Relaxed structures from a DFT study of SiH4 adsorbed on Si-terminated MnP-type RhSi(011) (axes b < a < c)

They can include metastable forms and reference structures, such as a clean host or a free molecule. Learned potentials proposed many of the starting structures, and made any amorphous part.

A slab (H4Rh48Si49), relaxed in rev-vdW-DF2 with the first 48 atoms held:
101
Lattice="13.2151 0 0 -5.5688 11.9845 0 0 0 25" pbc="T T F"
Si 12.645 1.027 6
Si 5.431 1.414 6
Si 7.949 4.023 6
Si 0.735 4.41 6
Si 3.253 7.019 6
Si 9.255 7.406 6
Si -1.443 10.016 6
Si 4.559 10.403 6
Rh 10.353 0.718 6.726
Rh 1.421 2.201 6.726
Rh 5.657 3.714 6.726
Rh 9.94 5.197 6.726
Rh 0.961 6.71 6.726
Rh 5.244 8.194 6.726
Rh -3.735 9.707 6.726
Rh 0.548 11.19 6.726
Rh 3.475 0.243 6.992
Rh 7.711 1.756 6.992
Rh -1.221 3.239 6.992
Rh 3.015 4.752 6.992
Rh 7.298 6.235 6.992
Rh -1.681 7.748 6.992
Rh 2.602 9.231 6.992
Rh 6.838 10.744 6.992
Si 3.701 2.543 7.718
Si 9.702 2.93 7.718
Si -0.995 5.539 7.718
Si 5.006 5.926 7.718
Si 7.524 8.535 7.718
Si 0.31 8.922 7.718
Si 2.828 11.531 7.718
Si -4.386 11.918 7.718
Si 0.161 2.173 8.795
Si 6.162 2.559 8.795
Si 8.68 5.169 8.795
Si 1.466 5.556 8.795
Si 3.984 8.165 8.795
Si -3.23 8.552 8.795
Si -0.712 11.161 8.795
Si 5.289 11.548 8.795
Rh 6.848 0.35 9.521
Rh 11.084 1.863 9.521
Rh 2.152 3.346 9.521
Rh 6.388 4.859 9.521
Rh -2.544 6.343 9.521
Rh 1.692 7.856 9.521
Rh 5.975 9.339 9.521
Rh -3.004 10.852 9.521
Rh 4.216 1.396 9.734
Rh 8.443 2.92 9.729
Rh -0.472 4.393 9.731
Rh 3.747 5.916 9.733
Rh 8.046 7.387 9.731
Rh -0.949 8.909 9.729
Rh 3.35 10.383 9.731
Rh 7.567 11.903 9.726
Si 9.128 0.708 10.476
Si 1.901 1.087 10.529
Si 4.431 3.704 10.479
Si 10.449 4.083 10.484
Si -0.264 6.701 10.483
Si 5.754 7.077 10.487
Si 8.258 9.696 10.479
Si 1.056 10.072 10.484
Si 5.619 0.47 11.658
Si 11.734 0.809 11.65
Si 0.932 3.463 11.659
Si 7.025 3.807 11.66
Si 9.451 6.469 11.663
Si 2.326 6.798 11.665
Si 4.755 9.46 11.66
Si -2.368 9.792 11.656
Rh 3.319 0.183 12.278
Rh 7.721 1.588 12.255
Rh -1.373 3.179 12.268
Rh 3.028 4.584 12.27
Rh 7.151 6.176 12.273
Rh -1.668 7.584 12.268
Rh 2.454 9.169 12.267
Rh 6.853 10.58 12.256
Rh 5.039 2.652 12.5
Rh 9.245 4.179 12.509
Rh 0.332 5.643 12.501
Rh 4.552 7.174 12.511
Rh 8.849 8.642 12.504
Rh -0.147 10.165 12.51
Rh 4.159 11.638 12.494
Rh 0.719 1.192 12.649
Si 9.941 1.963 13.018
Si 2.759 2.36 13.044
Si 5.257 4.96 13.04
Si -1.971 5.356 13.048
Si 0.559 7.951 13.043
Si -4.124 10.934 13.043
Si 1.853 11.345 13.039
Si 6.548 8.352 13.055
H 0.235 1.591 14.447
H 11.454 0.34 15.217
Si 12.807 0.816 15.613
H -5.105 11.667 16.03
H -0.499 1.824 16.711

A slab (H4Rh48Si49), relaxed in rev-vdW-DF2 with the first 48 atoms held:
101
Lattice="13.2151 0 0 -5.5688 11.9845 0 0 0 25" pbc="T T F"
Si 12.645 1.027 6
Si 5.431 1.414 6
Si 7.949 4.023 6
Si 0.735 4.41 6
Si 3.253 7.019 6
Si 9.255 7.406 6
Si -1.443 10.016 6
Si 4.559 10.403 6
Rh 10.353 0.718 6.726
Rh 1.421 2.201 6.726
Rh 5.657 3.714 6.726
Rh 9.94 5.197 6.726
Rh 0.961 6.71 6.726
Rh 5.244 8.194 6.726
Rh -3.735 9.707 6.726
Rh 0.548 11.19 6.726
Rh 3.475 0.243 6.992
Rh 7.711 1.756 6.992
Rh -1.221 3.239 6.992
Rh 3.015 4.752 6.992
Rh 7.298 6.235 6.992
Rh -1.681 7.748 6.992
Rh 2.602 9.231 6.992
Rh 6.838 10.744 6.992
Si 3.701 2.543 7.718
Si 9.702 2.93 7.718
Si -0.995 5.539 7.718
Si 5.006 5.926 7.718
Si 7.524 8.535 7.718
Si 0.31 8.922 7.718
Si 2.828 11.531 7.718
Si -4.386 11.918 7.718
Si 0.161 2.173 8.795
Si 6.162 2.559 8.795
Si 8.68 5.169 8.795
Si 1.466 5.556 8.795
Si 3.984 8.165 8.795
Si -3.23 8.552 8.795
Si -0.712 11.161 8.795
Si 5.289 11.548 8.795
Rh 6.848 0.35 9.521
Rh 11.084 1.863 9.521
Rh 2.152 3.346 9.521
Rh 6.388 4.859 9.521
Rh -2.544 6.343 9.521
Rh 1.692 7.856 9.521
Rh 5.975 9.339 9.521
Rh -3.004 10.852 9.521
Rh 4.218 1.395 9.73
Rh 8.446 2.914 9.731
Rh -0.475 4.392 9.734
Rh 3.746 5.918 9.734
Rh 8.046 7.388 9.73
Rh -0.948 8.913 9.736
Rh 3.35 10.39 9.743
Rh 7.569 11.906 9.729
Si 9.153 0.689 10.53
Si 1.928 1.086 10.481
Si 4.429 3.703 10.483
Si 10.446 4.081 10.48
Si -0.265 6.702 10.486
Si 5.753 7.076 10.475
Si 8.254 9.698 10.482
Si 1.055 10.073 10.492
Si 5.609 0.472 11.647
Si 11.685 0.795 11.649
Si 4.74 9.473 11.639
Si 0.92 3.474 11.663
Si 7.011 3.784 11.654
Si 9.444 6.469 11.662
Si 2.309 6.804 11.661
Si -2.377 9.794 11.663
Rh 3.314 0.181 12.269
Rh 7.731 1.567 12.255
Rh -1.385 3.166 12.268
Rh 3.019 4.589 12.265
Rh 7.138 6.165 12.255
Rh -1.677 7.585 12.274
Rh 2.445 9.172 12.277
Rh 6.833 10.579 12.269
Rh 0.71 1.178 12.492
Rh 5.018 2.643 12.505
Rh 9.232 4.174 12.5
Rh 0.323 5.648 12.508
Rh 4.539 7.177 12.494
Rh 8.84 8.642 12.507
Rh -0.154 10.164 12.518
Rh 4.168 11.588 12.783
Si 9.928 1.982 13.05
Si 2.71 2.357 13.042
Si 5.246 4.954 13.036
Si -1.98 5.348 13.038
Si 6.54 8.336 13.027
Si -4.147 10.95 13.038
Si 0.551 7.953 13.069
Si 1.799 11.362 13.072
H 4.094 10.61 14.142
H 11.893 0.558 14.97
Si 5.186 11.572 15.088
H 5.759 10.32 15.678
H 9.79 0.146 16.087

A slab (H4Rh48Si49), relaxed in rev-vdW-DF2 with the first 48 atoms held:
101
Lattice="13.2151 0 0 -5.5688 11.9845 0 0 0 25" pbc="T T F"
Si 12.645 1.027 6
Si 5.431 1.414 6
Si 7.949 4.023 6
Si 0.735 4.41 6
Si 3.253 7.019 6
Si 9.255 7.406 6
Si -1.443 10.016 6
Si 4.559 10.403 6
Rh 10.353 0.718 6.726
Rh 1.421 2.201 6.726
Rh 5.657 3.714 6.726
Rh 9.94 5.197 6.726
Rh 0.961 6.71 6.726
Rh 5.244 8.194 6.726
Rh -3.735 9.707 6.726
Rh 0.548 11.19 6.726
Rh 3.475 0.243 6.992
Rh 7.711 1.756 6.992
Rh -1.221 3.239 6.992
Rh 3.015 4.752 6.992
Rh 7.298 6.235 6.992
Rh -1.681 7.748 6.992
Rh 2.602 9.231 6.992
Rh 6.838 10.744 6.992
Si 3.701 2.543 7.718
Si 9.702 2.93 7.718
Si -0.995 5.539 7.718
Si 5.006 5.926 7.718
Si 7.524 8.535 7.718
Si 0.31 8.922 7.718
Si 2.828 11.531 7.718
Si -4.386 11.918 7.718
Si 0.161 2.173 8.795
Si 6.162 2.559 8.795
Si 8.68 5.169 8.795
Si 1.466 5.556 8.795
Si 3.984 8.165 8.795
Si -3.23 8.552 8.795
Si -0.712 11.161 8.795
Si 5.289 11.548 8.795
Rh 6.848 0.35 9.521
Rh 11.084 1.863 9.521
Rh 2.152 3.346 9.521
Rh 6.388 4.859 9.521
Rh -2.544 6.343 9.521
Rh 1.692 7.856 9.521
Rh 5.975 9.339 9.521
Rh -3.004 10.852 9.521
Rh 4.223 1.397 9.733
Rh 8.441 2.92 9.731
Rh -0.473 4.393 9.729
Rh 3.745 5.915 9.731
Rh 8.042 7.384 9.726
Rh -0.95 8.913 9.731
Rh 3.347 10.384 9.729
Rh 7.572 11.902 9.734
Si 9.125 0.708 10.485
Si 1.928 1.085 10.479
Si 4.429 3.706 10.487
Si 10.447 4.082 10.476
Si -0.264 6.703 10.484
Si 5.75 7.08 10.479
Si 8.267 9.672 10.529
Si 1.056 10.074 10.483
Si 5.621 0.48 11.665
Si 11.71 0.799 11.658
Si 0.929 3.481 11.66
Si 7.012 3.804 11.661
Si 9.441 6.489 11.651
Si 2.321 6.803 11.663
Si 4.745 9.47 11.655
Si -2.385 9.795 11.659
Rh 3.318 0.184 12.27
Rh 7.718 1.595 12.267
Rh -1.377 3.177 12.256
Rh 3.025 4.594 12.273
Rh 7.144 6.18 12.256
Rh -1.67 7.586 12.268
Rh 2.448 9.173 12.268
Rh 6.85 10.577 12.277
Rh 0.718 1.194 12.5
Rh 5.024 2.657 12.511
Rh 9.238 4.182 12.494
Rh 0.331 5.651 12.509
Rh 4.545 7.173 12.504
Rh -0.155 10.17 12.501
Rh 4.148 11.641 12.51
Rh 8.862 8.646 12.649
Si 9.944 1.967 13.039
Si 2.719 2.364 13.04
Si -1.972 5.348 13.019
Si 0.556 7.96 13.048
Si 6.522 8.359 13.042
Si -4.155 10.988 13.043
Si 1.843 11.348 13.043
Si 5.252 4.964 13.054
H -3.784 8.377 14.447
H 9.14 6.045 15.235
Si 8.994 7.476 15.618
H 7.596 7.787 16.027
H -3.277 7.828 16.721

A slab (H4Rh48Si49), relaxed in rev-vdW-DF2 with the first 48 atoms held:
101
Lattice="13.2151 0 0 -5.5688 11.9845 0 0 0 25" pbc="T T F"
Si 12.645 1.027 6
Si 5.431 1.414 6
Si 7.949 4.023 6
Si 0.735 4.41 6
Si 3.253 7.019 6
Si 9.255 7.406 6
Si -1.443 10.016 6
Si 4.559 10.403 6
Rh 10.353 0.718 6.726
Rh 1.421 2.201 6.726
Rh 5.657 3.714 6.726
Rh 9.94 5.197 6.726
Rh 0.961 6.71 6.726
Rh 5.244 8.194 6.726
Rh -3.735 9.707 6.726
Rh 0.548 11.19 6.726
Rh 3.475 0.243 6.992
Rh 7.711 1.756 6.992
Rh -1.221 3.239 6.992
Rh 3.015 4.752 6.992
Rh 7.298 6.235 6.992
Rh -1.681 7.748 6.992
Rh 2.602 9.231 6.992
Rh 6.838 10.744 6.992
Si 3.701 2.543 7.718
Si 9.702 2.93 7.718
Si -0.995 5.539 7.718
Si 5.006 5.926 7.718
Si 7.524 8.535 7.718
Si 0.31 8.922 7.718
Si 2.828 11.531 7.718
Si -4.386 11.918 7.718
Si 0.161 2.173 8.795
Si 6.162 2.559 8.795
Si 8.68 5.169 8.795
Si 1.466 5.556 8.795
Si 3.984 8.165 8.795
Si -3.23 8.552 8.795
Si -0.712 11.161 8.795
Si 5.289 11.548 8.795
Rh 6.848 0.35 9.521
Rh 11.084 1.863 9.521
Rh 2.152 3.346 9.521
Rh 6.388 4.859 9.521
Rh -2.544 6.343 9.521
Rh 1.692 7.856 9.521
Rh 5.975 9.339 9.521
Rh -3.004 10.852 9.521
Rh 4.223 1.398 9.736
Rh 8.443 2.915 9.73
Rh -0.471 4.393 9.734
Rh 3.752 5.918 9.744
Rh 8.039 7.39 9.731
Rh -0.949 8.912 9.73
Rh 3.349 10.383 9.729
Rh 7.57 11.906 9.734
Si 9.128 0.708 10.481
Si 1.93 1.086 10.486
Si 4.43 3.703 10.492
Si 10.448 4.079 10.483
Si -0.266 6.701 10.476
Si 5.724 7.093 10.529
Si 8.255 9.695 10.48
Si 1.057 10.075 10.482
Si 7.02 3.787 11.647
Si 2.334 6.792 11.639
Si 4.753 9.435 11.649
Si 5.624 0.473 11.663
Si 11.719 0.8 11.663
Si 0.938 3.463 11.661
Si 9.433 6.455 11.654
Si -2.372 9.792 11.662
Rh 3.325 0.178 12.273
Rh 7.723 1.584 12.269
Rh -1.37 3.174 12.265
Rh 3.028 4.584 12.28
Rh 7.119 6.173 12.255
Rh -1.676 7.573 12.256
Rh 2.456 9.156 12.269
Rh 6.842 10.564 12.269
Rh 0.727 1.175 12.509
Rh 5.023 2.644 12.517
Rh 9.238 4.166 12.505
Rh 0.336 5.642 12.494
Rh 8.851 8.633 12.5
Rh -0.146 10.16 12.507
Rh 4.156 11.627 12.492
Rh 4.492 7.164 12.784
Si 9.951 1.953 13.042
Si -1.977 5.347 13.036
Si 0.546 7.945 13.027
Si 6.571 8.341 13.05
Si -4.143 10.944 13.038
Si 1.851 11.339 13.037
Si 2.721 2.353 13.07
Si 5.287 4.92 13.072
H 3.638 6.677 14.139
H 4.447 9.525 14.967
Si 4.045 8.085 15.08
H 2.664 8.079 15.663
H 4.951 7.443 16.084

A slab (H4Rh48Si49), relaxed in rev-vdW-DF2 with the first 48 atoms held:
101
Lattice="13.2151 0 0 -5.5688 11.9845 0 0 0 25" pbc="T T F"
Si 12.645 1.027 6
Si 5.431 1.414 6
Si 7.949 4.023 6
Si 0.735 4.41 6
Si 3.253 7.019 6
Si 9.255 7.406 6
Si -1.443 10.016 6
Si 4.559 10.403 6
Rh 10.353 0.718 6.726
Rh 1.421 2.201 6.726
Rh 5.657 3.714 6.726
Rh 9.94 5.197 6.726
Rh 0.961 6.71 6.726
Rh 5.244 8.194 6.726
Rh -3.735 9.707 6.726
Rh 0.548 11.19 6.726
Rh 3.475 0.243 6.992
Rh 7.711 1.756 6.992
Rh -1.221 3.239 6.992
Rh 3.015 4.752 6.992
Rh 7.298 6.235 6.992
Rh -1.681 7.748 6.992
Rh 2.602 9.231 6.992
Rh 6.838 10.744 6.992
Si 3.701 2.543 7.718
Si 9.702 2.93 7.718
Si -0.995 5.539 7.718
Si 5.006 5.926 7.718
Si 7.524 8.535 7.718
Si 0.31 8.922 7.718
Si 2.828 11.531 7.718
Si -4.386 11.918 7.718
Si 0.161 2.173 8.795
Si 6.162 2.559 8.795
Si 8.68 5.169 8.795
Si 1.466 5.556 8.795
Si 3.984 8.165 8.795
Si -3.23 8.552 8.795
Si -0.712 11.161 8.795
Si 5.289 11.548 8.795
Rh 6.848 0.35 9.521
Rh 11.084 1.863 9.521
Rh 2.152 3.346 9.521
Rh 6.388 4.859 9.521
Rh -2.544 6.343 9.521
Rh 1.692 7.856 9.521
Rh 5.975 9.339 9.521
Rh -3.004 10.852 9.521
Rh 4.222 1.396 9.73
Rh 8.444 2.921 9.735
Rh -0.473 4.398 9.743
Rh 3.745 5.914 9.729
Rh 8.041 7.388 9.73
Rh -0.945 8.906 9.731
Rh 3.348 10.384 9.734
Rh 7.57 11.911 9.734
Si 9.127 0.71 10.486
Si 1.929 1.084 10.476
Si 4.431 3.706 10.482
Si 10.447 4.08 10.492
Si -0.239 6.681 10.53
Si 5.751 7.078 10.481
Si 8.252 9.696 10.483
Si 1.054 10.074 10.48
Si 0.917 3.481 11.639
Si 9.432 6.464 11.647
Si 2.293 6.788 11.648
Si 5.62 0.477 11.662
Si 11.701 0.812 11.661
Si 7.014 3.802 11.663
Si 4.743 9.466 11.663
Si -2.381 9.777 11.654
Rh 3.315 0.173 12.255
Rh 7.715 1.593 12.274
Rh -1.378 3.18 12.278
Rh 3.009 4.587 12.269
Rh 7.137 6.173 12.268
Rh -1.661 7.559 12.255
Rh 2.438 9.158 12.268
Rh 6.842 10.581 12.265
Rh 0.716 1.185 12.494
Rh 5.016 2.65 12.507
Rh 9.237 4.171 12.517
Rh 4.533 7.17 12.492
Rh 8.841 8.635 12.505
Rh -0.16 10.167 12.5
Rh 4.146 11.641 12.508
Rh 0.344 5.595 12.784
Si 2.716 2.344 13.027
Si 5.245 4.958 13.037
Si 0.535 7.976 13.05
Si 6.533 8.349 13.042
Si -4.146 10.947 13.036
Si 1.842 11.341 13.038
Si 9.943 1.961 13.069
Si -2.025 5.37 13.073
H 0.26 4.621 14.144
H 2.518 6.534 14.958
Si 1.37 5.577 15.082
H 1.931 4.318 15.671
H 0.415 6.146 16.085
